Relaxed structures: P-3m1 CaZn2As2(0001) on F-43m BN(110)

5 cells of CaZn2As2(0001) on 8 of BN(110), with [1-100] along [001]; the film is strained by +0.9% and −1.2% in the plane and +0.2% along its normal. The learned potential PET-MAD placed the film on the substrate, for up to three pairs of terminations. DFT then relaxed up to 6 Å on each side of the interface, with the rest of the substrate held and the rest of the film rigid, and the same atoms of each slab alone.

The strained slab of P-3m1 CaZn2As2(0001) alone (40 As, 20 Ca and 40 Zn atoms), relaxed in r2SCAN+rVV10:
100
Lattice="0 7.2211 0 -10.2122 -3.6106 0 0 0 40.32" pbc="T T F"
Zn -9.693 -1.462 7.387
Zn -5.608 -1.463 7.386
Zn -7.651 2.148 7.388
Zn -3.566 2.148 7.386
Zn -1.524 5.76 7.385
As -7.651 -2.68 7.755
As -9.694 0.93 7.758
As -5.609 0.93 7.756
As -1.524 0.931 7.754
As -3.566 4.541 7.754
Ca -7.65 -0.265 9.704
Ca -3.566 -0.265 9.704
Ca -9.694 3.346 9.704
Ca -5.608 3.346 9.705
Ca -1.523 3.347 9.704
As -9.691 -1.476 11.506
As -5.606 -1.477 11.506
As -7.648 2.134 11.506
As -3.563 2.134 11.506
As -1.521 5.745 11.506
Zn -7.646 -2.693 12.275
Zn -9.688 0.917 12.275
Zn -5.603 0.917 12.275
Zn -1.518 0.917 12.275
Zn -3.561 4.528 12.275
Zn -9.688 -1.471 14.089
Zn -5.603 -1.471 14.089
Zn -7.646 2.14 14.089
Zn -3.561 2.14 14.089
Zn -1.518 5.75 14.089
As -7.646 -2.685 14.863
As -9.688 0.925 14.863
As -5.603 0.925 14.863
As -1.518 0.925 14.863
As -3.561 4.536 14.863
Ca -7.646 -0.277 16.671
Ca -3.561 -0.277 16.671
Ca -9.688 3.334 16.671
Ca -5.603 3.334 16.671
Ca -1.518 3.334 16.671
As -9.688 -1.479 18.478
As -5.603 -1.479 18.478
As -7.646 2.132 18.478
As -3.561 2.132 18.478
As -1.518 5.742 18.478
Zn -7.646 -2.693 19.252
Zn -9.688 0.917 19.252
Zn -5.603 0.917 19.252
Zn -1.518 0.917 19.252
Zn -3.561 4.528 19.252
Zn -9.688 -1.471 21.067
Zn -5.603 -1.471 21.067
Zn -7.646 2.14 21.067
Zn -3.561 2.14 21.067
Zn -1.518 5.75 21.067
As -7.646 -2.685 21.841
As -9.688 0.925 21.841
As -5.603 0.925 21.841
As -1.518 0.925 21.841
As -3.561 4.536 21.841
Ca -7.646 -0.277 23.648
Ca -3.561 -0.277 23.648
Ca -9.688 3.334 23.648
Ca -5.603 3.334 23.648
Ca -1.518 3.334 23.648
As -9.688 -1.479 25.456
As -5.603 -1.479 25.456
As -7.646 2.132 25.456
As -3.561 2.132 25.456
As -1.518 5.742 25.456
Zn -7.646 -2.693 26.23
Zn -9.688 0.917 26.23
Zn -5.603 0.917 26.23
Zn -1.518 0.917 26.23
Zn -3.561 4.528 26.23
Zn -9.688 -1.471 28.044
Zn -5.603 -1.471 28.044
Zn -7.646 2.14 28.044
Zn -3.561 2.14 28.044
Zn -1.518 5.75 28.044
As -7.646 -2.687 28.813
As -9.688 0.924 28.813
As -5.603 0.924 28.813
As -1.518 0.924 28.813
As -3.561 4.534 28.813
Ca -7.644 -0.28 30.616
Ca -3.559 -0.28 30.616
Ca -9.686 3.33 30.616
Ca -5.601 3.33 30.616
Ca -1.516 3.33 30.616
As -9.691 -1.483 32.557
As -5.606 -1.483 32.557
As -7.648 2.127 32.557
As -3.563 2.127 32.557
As -1.521 5.738 32.557
Zn -7.646 -2.7 32.935
Zn -9.688 0.911 32.935
Zn -5.603 0.911 32.935
Zn -1.518 0.911 32.935
Zn -3.561 4.522 32.935
